Relaxed surfaces of HgCdMg2Se4 (P-4m2)

Miller indices refer to the conventional cell with roughly a = 4.3 Å, c = 23.9 Å. A slab's termination, or an adsorbate's site, needn't be the most stable one. Unless it was free, the lattice is the bulk crystal's, which may come from another functional.

A (001) slab (4 Cd, 4 Hg, 8 Mg and 16 Se atoms), relaxed in r2SCAN+rVV10 with the first 22 atoms held:
32
Lattice="6.0322 0 0 0 6.0322 0 0 0 38.4338" pbc="T T F"
Se 3.016 0 11.926
Se 0 3.016 11.926
Cd 4.524 1.508 13.472
Cd 1.508 4.524 13.472
Se 0 0 15.032
Se 3.016 3.016 15.032
Mg 1.508 1.508 16.461
Mg 4.524 4.524 16.461
Se 3.016 0 17.905
Se 0 3.016 17.905
Mg 4.524 1.508 19.349
Mg 1.508 4.524 19.349
Se 0 0 20.794
Se 3.016 3.016 20.794
Mg 1.508 1.508 22.239
Mg 4.524 4.524 22.239
Se 3.016 0 23.683
Se 0 3.016 23.683
Mg 4.524 1.508 25.126
Mg 1.508 4.524 25.126
Se 0 0 26.556
Se 3.016 3.016 26.556
Hg 4.524 1.508 8.523
Se 2.796 3.236 8.686
Se 0.22 5.812 8.686
Hg 1.508 1.508 10.322
Hg 4.524 4.524 10.322
Cd 1.508 1.508 28.133
Cd 4.524 4.524 28.133
Se 3.234 0.218 29.74
Se 5.814 2.798 29.74
Hg 1.508 4.524 29.907

A (118) slab (10 Cd, 10 Hg, 20 Mg and 40 Se atoms), relaxed in r2SCAN+rVV10:
80
Lattice="6.0322 0 0 0 34.0704 0 0 0 23.2537" pbc="T T F"
Se 5.983 16.957 6.999
Se 5.998 21.274 6.989
Se 0.069 25.62 7.066
Se 6.009 12.593 7.158
Se 0.108 29.922 7.264
Se 0.037 0.003 7.35
Se 0.025 4.192 7.388
Se 0.014 8.387 7.37
Mg 4.817 10.5 7.846
Cd 4.819 14.783 7.79
Hg 4.768 19.125 7.787
Hg 4.854 23.475 7.784
Cd 4.884 27.757 7.834
Mg 4.829 2.091 7.893
Mg 4.817 6.289 7.9
Mg 4.838 31.97 7.85
Hg 1.257 16.975 9.262
Hg 1.267 21.285 9.256
Cd 1.36 12.624 9.391
Cd 1.375 25.616 9.352
Mg 1.434 29.868 9.438
Mg 1.422 4.169 9.515
Mg 1.41 8.36 9.496
Se 2.894 10.46 9.477
Se 2.844 14.812 9.461
Se 2.836 19.127 9.506
Se 2.876 23.439 9.476
Se 2.927 27.77 9.537
Se 2.95 31.953 9.531
Mg 1.435 34.047 9.476
Se 2.935 2.075 9.573
Se 2.923 6.267 9.578
Mg 4.464 2.041 11.643
Se 5.966 8.315 11.643
Cd 4.419 10.485 11.641
Se 5.96 12.637 11.65
Hg 4.422 14.822 11.602
Se 5.971 16.982 11.627
Se 5.96 21.327 11.604
Cd 4.419 23.479 11.613
Se 5.966 25.649 11.611
Mg 4.445 27.733 11.603
Se 5.981 29.824 11.583
Mg 4.464 31.924 11.611
Se 5.991 34.017 11.627
Se 5.981 4.14 11.671
Mg 4.445 6.231 11.651
Hg 4.422 19.143 11.652
Se 2.95 2.011 13.722
Se 2.927 6.195 13.717
Se 2.836 14.837 13.748
Se 2.923 27.697 13.676
Mg 1.422 29.795 13.739
Se 2.935 31.89 13.68
Mg 1.434 4.096 13.815
Se 2.876 10.525 13.778
Se 2.844 19.152 13.793
Se 2.894 23.504 13.776
Mg 1.41 25.605 13.758
Mg 1.435 33.988 13.778
Cd 1.375 8.349 13.902
Cd 1.36 21.34 13.863
Hg 1.267 12.68 13.998
Hg 1.257 16.989 13.991
Mg 4.838 1.994 15.403
Cd 4.884 6.207 15.42
Mg 4.817 23.464 15.408
Mg 4.817 27.675 15.354
Mg 4.829 31.873 15.36
Hg 4.854 10.489 15.469
Hg 4.768 14.839 15.466
Cd 4.819 19.181 15.463
Se 0.014 25.578 15.884
Se 0.025 29.772 15.866
Se 0.037 33.961 15.903
Se 0.108 4.042 15.989
Se 6.009 21.372 16.096
Se 0.069 8.344 16.187
Se 5.998 12.69 16.265
Se 5.983 17.007 16.255

A (001) slab (2 Cd, 2 Hg, 4 Mg and 8 Se atoms), relaxed in r2SCAN+rVV10 with the first 10 atoms held:
16
Lattice="4.2654 0 0 0 4.2654 0 0 0 36.8568" pbc="T T F"
Cd 2.133 0 11.895
Se 0 0 13.455
Mg 0 2.133 14.884
Se 2.133 2.133 16.328
Mg 2.133 0 17.772
Se 0 0 19.217
Mg 0 2.133 20.662
Se 2.133 2.133 22.106
Mg 2.133 0 23.549
Se 0 0 24.979
Se 0 0 7.229
Hg 0 2.133 8.683
Se 2.133 2.133 10.356
Cd 0 2.133 26.54
Se 2.133 2.133 28.126
Hg 2.133 0 29.786

A (100) slab (6 Cd, 6 Hg, 12 Mg and 24 Se atoms), relaxed in r2SCAN+rVV10 with the first 16 atoms held:
48
Lattice="4.2654 0 0 0 24.0538 0 0 0 25.0436" pbc="T T F"
Se 2.133 3.159 11.455
Cd 0 4.705 11.455
Se 2.133 9.138 11.455
Mg 0 10.582 11.455
Se 2.133 14.916 11.455
Mg 0 16.359 11.455
Se 2.133 20.895 11.455
Hg 0 22.477 11.455
Se 0 0 13.588
Hg 2.133 1.577 13.588
Se 0 6.265 13.588
Mg 2.133 7.694 13.588
Se 0 12.027 13.588
Mg 2.133 13.472 13.588
Se 0 17.789 13.588
Cd 2.133 19.349 13.588
Se 2.133 3.05 6.895
Se 2.133 20.843 7.001
Se 2.133 9.06 7.108
Se 2.133 14.844 7.109
Mg 0 10.242 7.62
Mg 0 16.027 7.629
Cd 0 4.284 7.66
Hg 0 22.106 7.767
Hg 2.133 1.718 9.155
Cd 2.133 19.438 9.22
Se 0 6.271 9.321
Mg 2.133 7.717 9.266
Mg 2.133 13.506 9.275
Se 0 0.092 9.372
Se 0 12.068 9.365
Se 0 17.86 9.366
Se 2.133 3.219 15.699
Se 2.133 9.154 15.692
Se 2.133 14.955 15.682
Se 2.133 20.994 15.67
Cd 0 4.794 15.841
Mg 0 10.6 15.763
Mg 0 16.397 15.78
Hg 0 22.62 15.876
Hg 2.133 1.203 17.332
Cd 2.133 18.991 17.309
Mg 2.133 7.336 17.449
Mg 2.133 13.115 17.413
Se 0 11.932 17.931
Se 0 17.714 17.961
Se 0 6.183 18.062
Se 0 23.997 18.108

A (201) slab (10 Cd, 10 Hg, 20 Mg and 40 Se atoms), relaxed in r2SCAN+rVV10 with the first 30 atoms held:
80
Lattice="4.2654 0 0 0 48.2964 0 0 0 24.8622" pbc="T T F"
Mg 0 40.067 10.48
Se 0 17.343 10.607
Cd 2.133 18.896 10.744
Se 2.133 44.585 10.881
Hg 0 46.16 11.021
Se 0 23.583 11.16
Hg 2.133 25.154 11.299
Se 2.133 2.581 11.439
Cd 0 4.122 11.575
Se 0 29.824 11.713
Mg 2.133 31.247 11.839
Se 2.133 8.537 11.967
Mg 0 9.976 12.094
Se 0 35.563 12.222
Mg 2.133 37.002 12.35
Se 2.133 14.293 12.477
Mg 0 15.73 12.605
Se 0 41.303 12.731
Cd 2.133 42.856 12.869
Se 2.133 20.249 13.005
Hg 0 21.824 13.145
Se 0 47.543 13.284
Hg 2.133 0.817 13.423
Se 2.133 26.541 13.563
Cd 0 28.082 13.7
Se 0 5.487 13.837
Mg 2.133 6.911 13.964
Se 2.133 32.497 14.091
Mg 0 33.936 14.219
Se 0 11.226 14.346
Se 2.133 2.767 7.083
Se 0 29.96 7.401
Se 2.133 8.86 7.632
Cd 0 3.878 7.925
Se 0 35.848 7.896
Se 2.133 14.552 8.107
Mg 2.133 31.029 8.08
Mg 0 9.979 8.234
Se 0 41.504 8.363
Mg 2.133 36.973 8.501
Se 2.133 20.438 8.602
Mg 0 15.687 8.696
Se 0 47.711 8.938
Hg 2.133 0.907 8.993
Cd 2.133 42.731 9.07
Se 2.133 26.708 9.248
Hg 0 21.636 9.43
Cd 0 28.237 9.419
Se 0 5.882 9.614
Mg 2.133 7.297 9.638
Se 2.133 32.86 9.864
Mg 0 34.3 9.917
Se 0 11.64 10.151
Mg 2.133 13.068 10.178
Se 2.133 38.647 10.403
Mg 2.133 12.658 14.511
Se 2.133 38.28 14.577
Se 0 16.988 14.837
Mg 0 39.695 14.775
Cd 2.133 18.529 15.018
Hg 2.133 24.52 15.048
Se 2.133 44.229 15.136
Cd 0 3.382 15.25
Hg 0 45.818 15.292
Se 0 23.097 15.606
Mg 2.133 30.459 15.587
Se 2.133 2.119 15.939
Mg 0 9.228 15.892
Se 0 29.225 16.081
Mg 2.133 36.274 16.119
Se 2.133 8.002 16.274
Mg 0 14.994 16.395
Se 0 35.058 16.519
Cd 2.133 42.083 16.588
Se 2.133 13.787 16.805
Hg 0 20.828 16.905
Se 0 40.764 17.104
Hg 2.133 48.099 17.203
Se 2.133 19.539 17.484
Se 0 46.84 17.793
